Relaxed structures: I4/mmm Ba2ZrO4(001) on P-3m1 Ba5Nb4O15(0001)

5 cells of Ba2ZrO4(001) on 3 of Ba5Nb4O15(0001), with [1-10] along [11-20]; the film is strained by +1.7% and −2.1% in the plane and +0.4% along its normal. The learned potential PET-MAD placed the film on the substrate, for up to three pairs of terminations. DFT then relaxed up to 6 Å on each side of the interface, with the rest of the substrate held and the rest of the film rigid, and the same atoms of each slab alone.

The interface (60 Ba, 24 Nb, 150 O and 15 Zr atoms), relaxed in r2SCAN+rVV10:
249
Lattice="5.789 0 0 -2.8945 15.0403 0 0 0 56" pbc="T T F"
Ba 0.001 3.347 7.255
Ba 2.896 8.36 7.255
Ba 0.001 13.374 7.255
O 1.411 0.825 7.511
O 4.366 0.81 7.514
O 2.9 3.378 7.515
O 1.471 5.823 7.514
O 4.305 5.839 7.511
O 0.005 8.391 7.515
O -1.423 10.836 7.514
O 1.411 10.852 7.511
O 2.9 13.405 7.515
Nb 0 0.001 8.329
Nb 2.894 5.015 8.329
Nb -0.001 10.028 8.329
Ba 2.894 1.672 9.571
Ba -0.001 6.685 9.571
Ba 2.894 11.698 9.571
O -0.002 1.716 9.824
O 1.41 4.155 9.825
O 4.381 4.158 9.823
O 2.893 6.729 9.824
O -1.484 9.168 9.825
O 1.487 9.171 9.823
O -0.002 11.743 9.824
O -1.408 14.184 9.823
O 1.411 14.182 9.825
Nb 0 3.344 10.869
Nb 2.895 8.357 10.869
Nb 0 13.371 10.869
Ba 0 0 12.101
O 2.894 0 12.101
O 1.447 2.507 12.101
O 4.342 2.507 12.101
O 0 5.013 12.101
Ba 2.894 5.013 12.101
O -1.447 7.52 12.101
O 1.447 7.52 12.101
Ba 0 10.027 12.101
O 2.895 10.027 12.101
O -1.447 12.534 12.101
O 1.447 12.534 12.101
Nb 2.894 1.671 13.339
Nb 0 6.685 13.339
Nb 2.894 11.698 13.339
O 1.469 0.848 14.363
O 4.32 0.848 14.363
O 2.894 3.317 14.363
O 1.426 5.861 14.363
O 4.363 5.861 14.363
O 0 8.331 14.363
O -1.469 10.875 14.363
O 1.469 10.875 14.363
O 2.894 13.344 14.363
Ba 0 3.342 14.557
Ba 2.894 8.356 14.557
Ba 0 13.369 14.557
Nb 0 0 15.834
Nb 2.894 5.013 15.834
Nb 0 10.027 15.834
O 0 1.647 16.662
O 1.469 4.19 16.662
O 4.321 4.19 16.662
O 2.894 6.66 16.662
O -1.426 9.204 16.662
O 1.426 9.204 16.662
O 0 11.673 16.662
O -1.469 14.217 16.662
O 1.469 14.217 16.662
Ba 2.894 1.671 17.139
Ba 0 6.685 17.139
Ba 2.894 11.698 17.139
Ba 0 3.342 18.815
Ba 2.894 8.356 18.815
Ba 0 13.369 18.815
O 1.426 0.823 19.293
O 4.363 0.823 19.293
O 2.894 3.367 19.293
O 1.468 5.837 19.293
O 4.321 5.837 19.293
O 0 8.38 19.293
O -1.426 10.85 19.293
O 1.426 10.85 19.293
O 2.894 13.394 19.293
Nb 0 0 20.12
Nb 2.894 5.013 20.12
Nb 0 10.027 20.12
Ba 2.894 1.671 21.397
Ba 0 6.685 21.397
Ba 2.894 11.698 21.397
O 0 1.696 21.592
O 1.426 4.165 21.592
O 4.363 4.165 21.592
O 2.894 6.709 21.592
O -1.469 9.179 21.592
O 1.469 9.179 21.592
O 0 11.723 21.592
O -1.426 14.192 21.592
O 1.426 14.192 21.592
Nb 0 3.342 22.615
Nb 2.894 8.356 22.615
Nb 0 13.369 22.615
Ba 0 0 23.854
O 2.894 0 23.854
O 1.447 2.507 23.854
O 4.342 2.507 23.854
O 0 5.013 23.854
Ba 2.894 5.013 23.854
O -1.447 7.52 23.854
O 1.447 7.52 23.854
Ba 0 10.027 23.854
O 2.895 10.027 23.854
O -1.447 12.534 23.854
O 1.447 12.534 23.854
Nb 2.9 1.666 25.082
Nb 0.021 6.689 25.071
Nb 2.857 11.698 25.095
O 4.336 0.818 26.071
O 2.954 3.305 26.121
O 1.414 5.871 26.136
O 4.349 5.869 26.051
O 0.028 8.326 26.11
O 1.441 10.901 26.122
O 2.838 13.336 26.133
O 1.5 0.867 26.167
O -1.505 10.861 26.151
Ba 0.067 3.336 26.337
Ba 2.925 8.36 26.351
Ba -0.109 13.355 26.39
Nb 3.088 5.007 27.581
Nb -0.044 10.018 27.614
Nb 2.718 15.032 27.606
O 4.556 4.327 28.35
O -0.106 1.62 28.447
O 3.007 6.643 28.426
O 1.466 9.316 28.444
O 1.675 4.162 28.473
O -1.304 9.023 28.458
O -0.123 11.617 28.524
O -1.697 14.148 28.488
O 1.266 14.338 28.464
Ba 0.348 6.683 28.655
Ba 2.584 1.655 28.759
Ba 2.751 11.691 28.868
O 1.163 7.051 31.019
Ba 3.83 7.44 31.027
O 1.647 1.128 31.132
Ba -1.076 13.246 31.093
Ba 4.665 0.966 31.247
O 4.034 3.52 31.225
Ba 1.355 3.98 31.225
O -1.845 10.258 31.199
O 1.644 12.691 31.171
Ba 1.123 9.986 31.285
O -0.067 5.406 33.106
O 2.793 5.55 33.056
O -0.231 8.485 33.092
O 2.668 8.543 33.133
O -2.769 14.438 33.092
O 0.127 14.584 33.071
Zr 4.224 3.984 33.183
Zr 1.229 6.987 33.156
O -0.105 11.551 33.238
Zr 1.512 13.001 33.242
Zr 1.517 1.001 33.278
O -0.053 2.416 33.25
Zr -1.621 10.085 33.259
O 2.79 2.536 33.562
O 2.746 11.455 33.655
Ba 4.347 0.954 35.243
Ba 1.323 4.064 35.219
Ba 4.184 6.992 35.171
Ba 1.284 9.918 35.242
Ba -1.439 13.067 35.241
O 1.271 6.987 35.264
O 1.394 0.771 35.358
O 4.31 4.143 35.352
O -1.475 9.819 35.373
O 1.341 13.23 35.355
O 4.257 0.979 37.837
O 1.362 3.987 37.837
O 4.257 6.995 37.837
O 1.362 10.003 37.837
O -1.532 13.011 37.837
Ba 1.363 0.982 37.969
Ba 4.257 3.99 37.969
Ba 1.363 6.998 37.969
Ba -1.532 10.006 37.969
Ba 1.363 13.014 37.969
Zr 4.257 0.981 39.961
O -0.086 2.486 39.961
O 2.808 2.483 39.96
Zr 1.363 3.989 39.961
O -0.087 5.491 39.96
O 2.809 5.494 39.961
Zr 4.257 6.997 39.961
O -0.086 8.502 39.961
O 2.808 8.499 39.96
Zr 1.363 10.005 39.961
O -0.087 11.507 39.96
O 2.809 11.51 39.961
Zr -1.532 13.013 39.961
O -0.085 14.518 39.961
O 2.808 14.515 39.96
Ba 1.363 0.982 41.952
Ba 4.257 3.99 41.952
Ba 1.363 6.998 41.952
Ba -1.532 10.006 41.952
Ba 1.363 13.014 41.952
O 4.257 0.981 42.084
O 1.363 3.989 42.084
O 4.257 6.997 42.084
O 1.363 10.006 42.084
O -1.532 13.014 42.084
O 1.359 0.983 44.555
O 4.253 3.991 44.555
O 1.359 6.999 44.555
O -1.536 10.007 44.555
O 1.359 13.015 44.555
Ba 4.257 0.983 44.694
Ba 1.362 3.991 44.694
Ba 4.257 6.999 44.694
Ba 1.362 10.008 44.694
Ba -1.532 13.016 44.694
Zr 1.362 0.983 46.706
O -0.091 2.482 46.7
O 2.807 2.486 46.703
Zr 4.256 3.991 46.706
O -0.088 5.495 46.703
O 2.803 5.49 46.7
Zr 1.362 6.999 46.706
O -0.091 8.498 46.7
O 2.806 8.502 46.703
Zr -1.533 10.007 46.706
O -0.088 11.511 46.703
O 2.803 11.506 46.7
Zr 1.362 13.015 46.706
O -0.091 14.514 46.7
O 2.807 14.519 46.703
Ba 4.262 0.986 48.658
Ba 1.368 3.994 48.658
Ba 4.262 7.002 48.658
Ba 1.368 10.01 48.658
Ba -1.527 13.018 48.658
O 1.356 0.978 48.774
O 4.25 3.987 48.774
O 1.356 6.995 48.774
O -1.539 10.003 48.774
O 1.356 13.011 48.774

The strained slab of I4/mmm Ba2ZrO4(001) alone (30 Ba, 60 O and 15 Zr atoms), relaxed in r2SCAN+rVV10:
105
Lattice="5.789 0 0 -2.8945 15.0403 0 0 0 30.72" pbc="T T F"
O 1.412 7.187 6.539
O 1.356 12.882 6.538
O 1.394 1.16 6.562
O 4.225 3.767 6.553
O -1.538 9.978 6.587
Ba 4.253 1.046 6.653
Ba 1.383 3.892 6.65
Ba 4.241 7.117 6.663
Ba 1.37 10.004 6.67
Ba -1.522 12.93 6.673
O -0.084 5.496 8.496
O 2.814 5.493 8.529
O 2.818 14.514 8.535
Zr 1.368 0.98 8.628
Zr 4.263 3.989 8.61
Zr 1.365 6.995 8.592
Zr 1.368 13.014 8.595
O -0.081 14.514 8.551
O -0.077 2.486 8.702
O 2.814 2.484 8.73
O -0.086 8.498 8.67
O 2.82 8.499 8.693
Zr -1.528 10.004 8.674
O -0.086 11.511 8.652
O 2.821 11.512 8.653
Ba 4.264 0.948 10.632
Ba 1.366 4.026 10.63
Ba 4.263 6.964 10.634
Ba 1.366 10.01 10.64
Ba -1.527 13.034 10.637
O 1.356 6.908 10.742
O 1.371 13.068 10.745
O 1.357 0.873 10.764
O 4.276 4.105 10.752
O -1.52 10.026 10.794
O 4.263 0.979 13.246
O 1.368 3.987 13.246
O 4.263 6.995 13.246
O 1.368 10.003 13.246
O -1.527 13.011 13.246
Ba 1.368 0.982 13.377
Ba 4.263 3.99 13.377
Ba 1.368 6.998 13.377
Ba -1.526 10.006 13.377
Ba 1.368 13.014 13.377
Zr 4.263 0.981 15.369
O -0.08 2.486 15.369
O 2.814 2.483 15.369
Zr 1.368 3.989 15.369
O -0.081 5.491 15.369
O 2.815 5.494 15.369
Zr 4.263 6.997 15.369
O -0.08 8.502 15.369
O 2.814 8.499 15.369
Zr 1.368 10.005 15.369
O -0.081 11.507 15.369
O 2.815 11.51 15.369
Zr -1.526 13.013 15.369
O -0.08 14.518 15.369
O 2.814 14.515 15.369
Ba 1.368 0.982 17.36
Ba 4.263 3.99 17.36
Ba 1.368 6.998 17.36
Ba -1.526 10.006 17.36
Ba 1.368 13.014 17.36
O 4.263 0.981 17.493
O 1.368 3.989 17.493
O 4.263 6.997 17.493
O 1.368 10.005 17.493
O -1.526 13.013 17.493
O 1.364 0.983 19.963
O 4.259 3.991 19.963
O 1.364 6.999 19.963
O -1.53 10.007 19.963
O 1.364 13.015 19.963
Ba 4.262 0.983 20.102
Ba 1.368 3.991 20.102
Ba 4.262 6.999 20.102
Ba 1.368 10.007 20.102
Ba -1.527 13.015 20.102
Zr 1.367 0.982 22.115
O -0.086 2.482 22.108
O 2.812 2.486 22.112
Zr 4.262 3.99 22.115
O -0.082 5.494 22.112
O 2.809 5.49 22.108
Zr 1.367 6.998 22.115
O -0.086 8.498 22.108
O 2.812 8.502 22.112
Zr -1.527 10.007 22.115
O -0.082 11.51 22.112
O 2.809 11.506 22.108
Zr 1.367 13.015 22.115
O -0.086 14.514 22.108
O 2.812 14.518 22.112
Ba 4.268 0.986 24.067
Ba 1.373 3.994 24.067
Ba 4.268 7.002 24.067
Ba 1.373 10.01 24.067
Ba -1.521 13.018 24.067
O 1.362 0.978 24.182
O 4.256 3.986 24.182
O 1.362 6.994 24.182
O -1.533 10.002 24.182
O 1.362 13.01 24.182
